Relaxed point defects in In2S3 (I41/amd)

Each is one defect in a periodic cell, named by the atoms that it adds and removes. Nearby atoms may have rearranged, and its site needn't be the most stable one. Unless it was free, the lattice is the bulk crystal's, which may come from another functional.

Ge in place of one S atom (GeIn32S47, charge -2), loosely relaxed in r2SCAN:
80
Lattice="-7.6751 -7.6751 0 7.6751 -7.6751 0 -3.8375 -3.8375 16.3348" pbc="T T T"
In 0.005 -11.558 0.007
S -1.868 -9.608 0.018
In 0.026 -7.714 0.046
In -0.007 -3.881 0.004
S 1.87 -1.935 0.017
In -0.025 -0.039 0.044
S -1.886 -13.454 0.078
S 1.84 -13.502 0.073
S 1.834 -9.614 0.081
S -1.838 -5.828 0.068
S 1.888 -5.777 0.07
S -1.836 -1.937 0.075
In -3.836 -9.58 1.495
In 3.839 -9.593 1.504
S -0.008 -15.281 2.607
S -0.01 -11.622 2.568
S 0.015 -7.603 2.609
S 0.015 -3.943 2.565
In -1.775 -13.45 2.713
In 1.763 -13.452 2.692
In -1.76 -5.775 2.685
In 1.786 -5.769 2.695
S -3.838 -4.021 2.843
S -3.832 -11.672 2.85
S -3.837 -7.508 2.865
S 3.842 -7.508 2.869
S -2.075 -13.415 5.344
S -5.605 -5.739 5.334
S -2.089 -5.736 5.313
S 2.095 -5.735 5.321
In -3.837 -11.334 5.441
In 3.833 -11.339 5.434
In -3.845 -7.778 5.496
In 3.841 -7.782 5.5
S -5.676 -9.558 5.593
S -2.012 -9.558 5.595
S 2.007 -9.562 5.591
S 5.672 -9.562 5.59
In 0.001 -13.441 6.724
In -0.001 -5.761 6.651
S 3.837 -11.442 8.049
S -7.677 -11.482 8.147
S -3.841 -11.434 8.052
In -5.769 -9.602 8.134
In -1.92 -9.58 8.143
In 1.917 -9.586 8.142
S -3.836 -7.713 8.119
S 3.83 -7.713 8.121
In -1.914 -1.928 8.132
S -0.001 -11.434 8.166
S -7.679 -7.737 8.238
S 0.001 -7.716 8.164
In -3.858 -13.371 9.605
In -3.813 -5.698 9.606
S -9.537 -9.683 10.633
S -5.812 -9.686 10.636
S -1.825 -9.569 10.67
S 1.825 -9.572 10.67
In -7.676 -11.404 10.844
In 0.001 -7.804 10.845
S -1.814 -13.354 10.902
S 1.816 -13.354 10.899
In -0.001 -11.377 10.869
In -7.672 -7.871 10.926
S -5.923 -13.442 10.992
S -1.748 -5.766 10.992
Ge 0.002 -15.057 13.45
S -7.673 -11.707 13.507
S 0.005 -11.524 13.461
S 0.003 -7.48 13.487
In -2.05 -13.523 13.628
In -5.617 -5.85 13.62
In -5.638 -13.427 13.674
In -2.031 -5.754 13.676
S -3.967 -15.312 13.819
S -3.788 -11.678 13.825
S -3.702 -7.641 13.818
S -3.883 -4.003 13.823
In -7.676 -9.522 14.827
In 0.006 -9.55 14.841

Ge in place of one S atom (GeIn32S47), loosely relaxed in r2SCAN:
80
Lattice="-7.6751 -7.6751 0 7.6751 -7.6751 0 -3.8375 -3.8375 16.3348" pbc="T T T"
S -1.808 -5.884 0.029
S 1.918 -5.834 0.012
In 0.041 -3.939 0.021
S 1.902 -1.989 0.011
S -1.86 -13.476 0.082
S -5.829 -5.91 0.122
In -7.631 -7.754 0.168
S -1.691 -1.956 0.264
In -3.778 -9.611 1.47
In 3.942 -9.657 1.622
S 0.139 -7.759 2.44
S 0.069 -11.529 2.486
S 0.052 -4.086 2.576
S 0.03 -15.201 2.716
In 1.804 -13.378 2.726
In -1.718 -13.346 2.709
In -1.703 -5.93 2.659
In 1.842 -5.863 2.666
S -3.809 -11.695 2.828
S -3.792 -7.551 2.856
S 3.902 -7.525 2.869
S -3.761 -4.089 2.886
S -2.081 -13.394 5.327
S -2.046 -5.796 5.312
S 2.102 -5.769 5.322
S -5.555 -5.737 5.349
In -3.837 -11.366 5.438
In 3.854 -11.401 5.484
In -3.814 -7.818 5.485
In 3.848 -7.834 5.461
S -5.652 -9.593 5.569
S -1.993 -9.594 5.635
S 2.016 -9.613 5.59
S 5.666 -9.627 5.633
In 0.011 -13.318 6.641
In 0.017 -5.723 6.67
S -7.686 -7.742 7.987
S -3.863 -11.423 8.092
In -5.755 -9.61 8.114
In 1.89 -9.573 8.127
S -3.862 -7.713 8.14
S 3.825 -7.739 8.087
S 3.812 -11.466 8.163
S -7.684 -11.437 8.221
S 0.007 -11.433 8.232
In -1.915 -9.56 8.166
S -0.001 -7.684 8.178
In -1.962 -1.964 8.171
In -3.974 -13.421 9.528
In -3.91 -5.768 9.686
In -7.65 -7.654 10.483
S -1.783 -17.115 10.722
S -1.79 -13.369 10.722
S -5.883 -9.49 10.686
S -1.834 -9.518 10.684
S 1.852 -9.483 10.673
In -0.023 -7.72 10.822
In -7.687 -11.289 10.917
In 0.049 -11.233 10.927
S -5.96 -13.359 11.004
S -1.814 -5.673 11.022
S 1.68 -13.412 11.08
In -2.365 -13.68 13.142
S -0.075 -11.478 13.435
S -7.737 -11.639 13.521
S -0.108 -7.442 13.469
S -4.12 -15.409 13.717
In -5.772 -13.447 13.716
S -3.845 -11.743 13.716
In -2.159 -5.744 13.664
S -3.908 -7.58 13.829
In 1.951 -13.368 13.878
S -3.915 -3.94 13.908
Ge -0.291 -14.667 14.266
In 0.068 -9.512 14.827
In -7.71 -9.519 14.883
S -1.544 -13.789 16.127
In -3.78 -11.552 16.233
In -3.774 -15.49 16.254
S -5.626 -13.492 16.317

Ge in place of one S atom (GeIn32S47, charge +2), relaxed in r2SCAN:
80
Lattice="-7.6751 -7.6751 0 7.6751 -7.6751 0 -3.8375 -3.8375 16.3348" pbc="T T T"
S -1.845 -13.469 0.012
S 1.842 -13.475 0.011
In -7.673 -7.68 0.101
In 3.862 -9.568 1.402
In -3.869 -9.581 1.453
S 0.018 -11.623 2.542
S 0.011 -7.611 2.515
S -0.027 -3.938 2.506
S -0.023 -15.286 2.628
In -1.775 -5.806 2.636
In 1.763 -5.754 2.637
In 1.772 -13.478 2.68
In -1.785 -13.421 2.673
S -3.828 -4.016 2.73
S -3.857 -11.688 2.806
S 3.839 -7.524 2.814
S -3.846 -7.528 2.867
S -2.105 -13.465 5.321
In 3.842 -11.425 5.262
S -5.553 -5.769 5.347
S -2.117 -5.778 5.325
S 2.082 -5.797 5.298
In -3.854 -11.394 5.443
In 3.832 -7.844 5.41
In -3.834 -7.902 5.537
S -5.71 -9.65 5.597
S -1.977 -9.665 5.592
S 2.035 -9.686 5.619
S 5.64 -9.683 5.618
In -0.005 -13.389 6.634
In -0.003 -5.718 6.631
In -1.791 -17.112 8.084
S -3.845 -11.527 8.128
In -5.715 -9.619 8.141
In -1.964 -9.632 8.136
In 1.792 -9.437 8.087
S -3.836 -7.787 8.148
S 3.836 -7.8 8.099
S 0.071 -11.447 8.185
S -7.636 -7.692 8.196
S -0.041 -7.695 8.194
S -0.074 -3.773 8.18
In -3.853 -5.267 8.957
In -3.843 -13.477 9.634
S -5.96 -9.656 10.688
S -1.719 -9.654 10.684
S -9.583 -9.625 10.666
S 1.906 -9.623 10.669
In -7.693 -11.512 10.828
In 0.018 -11.504 10.835
S 1.792 -13.425 10.936
In -7.556 -7.708 10.875
In -0.131 -7.699 10.867
S -1.801 -5.748 10.939
S -5.906 -13.501 10.992
S -1.775 -13.497 10.989
Ge 3.838 -11.016 11.209
S -0.029 -15.226 13.484
S -7.688 -11.707 13.464
S -0.001 -11.702 13.469
S 0.016 -7.55 13.482
In -2.078 -13.464 13.636
In -5.663 -5.777 13.556
In -2.023 -5.781 13.561
S -3.843 -3.849 13.618
In -5.617 -13.469 13.651
S -3.849 -11.632 13.749
S -3.845 -7.533 13.739
S -3.844 -15.303 13.781
In -7.689 -9.641 14.842
In 0.005 -9.631 14.851
S -5.666 -5.719 16.218
S -2.009 -5.722 16.235
In -3.836 -15.362 16.332
S -5.721 -13.454 16.299
S -1.97 -13.448 16.277
In -3.849 -11.532 16.297
S -5.706 -9.604 16.319
S -1.982 -9.603 16.32
In -3.843 -7.687 16.291

Ge in place of one S atom (GeIn32S47, charge +4), relaxed in r2SCAN:
80
Lattice="-7.6751 -7.6751 0 7.6751 -7.6751 0 -3.8375 -3.8375 16.3348" pbc="T T T"
S -1.819 -13.441 0.037
S 1.834 -13.436 0.047
S -1.852 -5.65 0.099
S 1.854 -5.649 0.09
In -3.876 -9.494 1.36
In 3.886 -9.49 1.362
S 0.004 -11.755 2.545
S 0.006 -7.522 2.537
In -2.048 -13.162 2.617
In 2.051 -13.162 2.629
In -1.801 -5.774 2.734
In 1.811 -5.769 2.723
S 0.004 -3.831 2.704
S -3.959 -11.541 2.827
S -3.933 -7.462 2.821
S 3.941 -7.459 2.82
S -3.712 -3.869 2.826
Ge -7.675 -9.367 4.021
S -2.044 -13.461 5.245
S -5.63 -5.784 5.253
S -2.095 -5.772 5.326
S 2.097 -5.77 5.321
In -3.868 -11.463 5.536
In 3.869 -11.461 5.531
In -3.917 -7.791 5.469
In 3.917 -7.787 5.473
S -5.808 -9.652 5.569
S -2.161 -9.606 5.573
S 2.162 -9.605 5.567
S -1.866 -1.973 5.565
In -0.004 -13.427 6.717
In 0.005 -5.737 6.717
S -3.884 -11.442 8.125
S -0.004 -11.423 8.126
S 3.881 -11.448 8.119
In -1.935 -9.571 8.139
In 1.934 -9.581 8.133
S -3.908 -7.754 8.084
S 3.905 -7.75 8.092
S 0.008 -7.749 8.137
S -7.673 -11.437 8.22
S -7.685 -7.75 8.194
In -9.573 -9.603 8.299
In -5.784 -9.597 8.304
In -3.835 -13.443 9.649
In -3.841 -5.775 9.639
S -1.831 -9.577 10.673
S 1.842 -9.597 10.668
In -0.009 -11.356 10.804
S -9.508 -9.597 10.808
S -5.854 -9.585 10.815
In 0.023 -7.828 10.822
S 1.716 -13.437 10.943
In -7.67 -11.372 10.914
In -7.696 -7.812 10.898
S -1.721 -5.783 10.944
S -5.919 -13.438 11.002
S -1.749 -13.417 11.003
S -3.823 -3.927 13.435
S -0.011 -15.148 13.542
S -7.682 -11.691 13.543
S 0.01 -11.659 13.485
S 0.015 -7.503 13.498
In -5.622 -5.776 13.542
In -2.053 -5.818 13.541
In -5.602 -13.402 13.624
In -2.066 -13.366 13.628
S -3.824 -15.231 13.791
S -3.848 -11.543 13.786
S -3.851 -7.592 13.763
In -7.627 -9.578 14.837
In -0.037 -9.583 14.832
In 3.855 -11.352 15.842
In -3.83 -15.272 16.302
S -5.691 -13.388 16.324
S -1.976 -13.376 16.327
In -3.84 -11.424 16.303
In -3.843 -7.581 16.297
S -5.577 -5.596 16.305
S -2.089 -5.614 16.301

Ge in place of one S atom (GeIn32S47, charge -1, atomic moments summing to 0.6 μB), relaxed in r2SCAN:
80
Lattice="-7.6751 -7.6751 0 7.6751 -7.6751 0 -3.8375 -3.8375 16.3348" pbc="T T T"
S 1.877 -9.654 0.011
S -1.857 -9.631 0.013
In 0.045 -7.745 0.04
In 0.003 -3.907 0.005
S -1.842 -1.975 0.042
S 1.871 -1.954 0.021
In -0.032 -0.067 0.047
S -1.878 -13.474 0.054
S -5.84 -5.853 0.072
S -1.825 -5.854 0.072
S 1.893 -5.809 0.06
In -3.829 -9.596 1.496
In 3.845 -9.611 1.503
S 0.001 -11.629 2.549
S -0.017 -15.289 2.606
S 0.032 -7.629 2.598
S 0.013 -3.964 2.562
In 1.768 -13.465 2.691
In -1.777 -13.448 2.698
In -1.754 -5.8 2.69
In 1.79 -5.782 2.694
S -3.832 -4.032 2.841
S -3.833 -11.683 2.853
S -3.833 -7.521 2.865
S 3.844 -7.522 2.863
S -2.09 -13.407 5.336
S -5.593 -5.735 5.33
S -2.084 -5.738 5.324
S 2.091 -5.734 5.331
In 3.838 -11.345 5.438
In -3.847 -11.337 5.455
In -3.842 -7.786 5.492
In 3.839 -7.791 5.49
S -5.679 -9.56 5.607
S -2.012 -9.567 5.606
S 2.005 -9.571 5.597
S 5.671 -9.572 5.603
In -0.003 -13.388 6.681
In -0.001 -5.729 6.671
S -3.858 -11.416 8.099
S 3.841 -11.436 8.088
In -1.916 -9.566 8.147
In 1.912 -9.574 8.14
S -3.841 -7.71 8.126
S 3.83 -7.71 8.123
In -1.928 -1.928 8.145
S -7.677 -11.448 8.198
S -0.004 -11.425 8.187
In -5.766 -9.584 8.154
S -7.689 -7.717 8.153
S 0.001 -7.697 8.171
In -3.887 -13.389 9.599
In -3.812 -5.717 9.611
S -9.516 -9.572 10.684
S -5.869 -9.556 10.7
S -1.831 -9.541 10.678
S 1.833 -9.54 10.674
In -0.001 -7.766 10.836
In -7.707 -7.715 10.755
S 1.782 -13.356 10.904
S -1.806 -13.344 10.896
In -7.685 -11.341 10.895
In 0.004 -11.316 10.879
S -5.929 -13.396 11.006
S -1.755 -5.725 11.007
Ge 0.019 -15.081 13.507
S -7.675 -11.721 13.526
S -0.007 -11.598 13.453
S 0.012 -7.511 13.484
In -2.098 -13.513 13.567
In -5.56 -5.878 13.597
In -5.641 -13.452 13.687
In -2.02 -5.774 13.695
S -3.943 -15.327 13.792
S -3.814 -11.672 13.81
S -3.69 -7.667 13.809
S -3.87 -4.013 13.817
In 0.002 -9.597 14.838
In -7.672 -9.575 14.878
In -3.823 -15.416 16.327

Ge in place of one S atom (GeIn32S47, charge +1, atomic moments summing to 0.6 μB), loosely relaxed in r2SCAN:
80
Lattice="-7.6751 -7.6751 0 7.6751 -7.6751 0 -3.8375 -3.8375 16.3348" pbc="T T T"
S -1.82 -13.469 0.01
In 0.025 -7.693 0
S -5.804 -5.814 0.014
S -1.84 -5.808 0.025
S 1.901 -5.777 0.021
In 3.861 -9.545 1.419
In -3.828 -9.586 1.48
S 0.018 -15.304 2.546
S 0.051 -11.648 2.536
S 0.001 -3.943 2.535
In 1.8 -13.507 2.65
In -1.741 -13.445 2.648
S 0.051 -7.597 2.559
In -1.738 -5.815 2.674
In 1.807 -5.731 2.659
S -3.799 -4.041 2.659
S 3.884 -7.474 2.794
S -3.807 -11.656 2.858
S -3.815 -7.521 2.891
In 3.783 -11.294 5.118
S 1.962 -9.508 5.133
S -2.07 -13.396 5.289
S -2.111 -5.69 5.343
S 2.082 -5.691 5.308
In 3.835 -7.708 5.417
S -5.554 -5.655 5.366
In -3.827 -11.303 5.47
S -5.664 -9.518 5.645
In -3.82 -7.742 5.567
S 5.548 -9.616 5.678
S -2.007 -9.528 5.711
In -0.018 -13.431 6.666
In 0.007 -5.708 6.673
In 1.64 -9.637 7.537
S 3.766 -7.583 8.041
S -3.886 -11.377 8.147
In -1.979 -17.024 8.182
S -0.027 -15.37 8.227
S -0.109 -11.482 8.184
In -5.836 -9.583 8.175
S 0.051 -7.759 8.161
S -3.881 -7.633 8.219
S -0.155 -3.754 8.176
In -2.03 -9.508 8.266
Ge 3.341 -10.686 9.211
In -3.803 -13.368 9.611
In -3.861 -5.595 9.733
S -5.939 -9.692 10.709
S -9.572 -9.617 10.732
In -7.762 -11.484 10.819
S -1.612 -9.606 10.759
In 0.263 -7.893 10.833
In 0.068 -11.53 10.868
S -5.872 -13.481 10.99
S -1.768 -13.473 11.017
S 2.089 -9.886 10.97
In -7.699 -7.878 10.989
S -1.692 -5.88 10.99
S 1.697 -13.592 11.089
S -7.67 -11.736 13.473
S 0.008 -11.736 13.522
S 0.08 -7.581 13.461
S -0.019 -15.243 13.573
In -2.028 -5.84 13.611
In -5.602 -13.443 13.675
In -2.059 -13.433 13.667
In -5.601 -5.813 13.672
S -3.818 -15.271 13.791
S -3.836 -11.61 13.785
S -3.819 -7.65 13.792
S -3.798 -4.004 13.754
In -7.656 -9.683 14.868
In 0.037 -9.636 14.852
In -3.817 -15.381 16.326
S -5.679 -13.449 16.328
S -1.97 -13.444 16.311
In -3.811 -7.714 16.326
S -5.662 -5.78 16.305
S -1.937 -5.8 16.289
In -3.797 -3.887 16.307

Ge in place of one S atom (GeIn32S47, charge +3, atomic moments summing to 0.7 μB), loosely relaxed in r2SCAN:
80
Lattice="-7.6751 -7.6751 0 7.6751 -7.6751 0 -3.8375 -3.8375 16.3348" pbc="T T T"
In -7.668 -7.677 0.172
In -3.864 -9.548 1.434
In 3.87 -9.511 1.373
S 0.018 -11.576 2.511
S 0.018 -7.583 2.511
S -0.024 -3.909 2.533
In -1.765 -5.779 2.642
In 1.769 -5.727 2.645
S -0.015 -15.253 2.674
In -1.775 -13.376 2.674
In 1.766 -13.421 2.677
S -3.823 -3.97 2.681
S -3.855 -11.65 2.777
S -3.854 -7.473 2.816
S 3.856 -7.483 2.801
In 3.858 -11.358 5.191
S -2.099 -13.401 5.309
S -5.539 -5.702 5.342
S -2.122 -5.718 5.321
S 2.092 -5.743 5.29
In -3.855 -11.334 5.411
In 3.847 -7.782 5.407
S -5.709 -9.578 5.546
S -1.991 -9.582 5.531
In -3.848 -7.828 5.46
S 2.05 -9.638 5.614
S 5.653 -9.633 5.616
In 0.003 -13.31 6.625
In 0.001 -5.637 6.618
In -1.738 -17.014 8.065
S -3.84 -11.463 8.104
In -5.679 -9.537 8.078
In -1.995 -9.539 8.063
In 1.744 -9.337 8.061
S 3.841 -7.746 8.083
S -7.687 -11.368 8.174
S 0.014 -11.362 8.173
S -3.835 -7.73 8.201
S -7.599 -7.61 8.2
S -0.075 -7.611 8.191
In -3.836 -13.427 9.587
S -9.554 -9.616 10.613
S 1.885 -9.61 10.609
S -5.892 -9.538 10.695
S -1.781 -9.534 10.683
In -7.698 -11.472 10.801
In 0.033 -11.464 10.801
In -7.685 -7.7 10.885
In -3.833 -7.746 10.877
In 0.021 -7.704 10.873
S -5.896 -13.426 10.979
S -1.775 -13.423 10.976
S 1.854 -13.44 10.962
S -1.858 -5.76 10.965
Ge 3.859 -11.395 11.108
S -7.668 -11.656 13.443
S -0.009 -11.65 13.442
S -0.042 -15.192 13.488
S 0.035 -7.517 13.48
S -3.834 -3.854 13.483
In -2.085 -13.401 13.634
S -3.839 -7.522 13.645
In -5.702 -5.732 13.561
In -1.972 -5.737 13.573
In -5.603 -13.405 13.651
S -3.845 -11.563 13.747
S -3.842 -15.247 13.752
In -7.694 -9.606 14.849
In 0.018 -9.6 14.849
S -5.625 -5.708 16.185
S -2.035 -5.714 16.204
S -5.658 -17.313 16.326
S -2.02 -17.313 16.323
In -3.842 -15.345 16.298
S -5.72 -13.423 16.284
S -1.963 -13.417 16.26
In -3.84 -11.509 16.301
S -5.697 -9.571 16.31
S -1.978 -9.566 16.313
In -3.837 -7.696 16.329
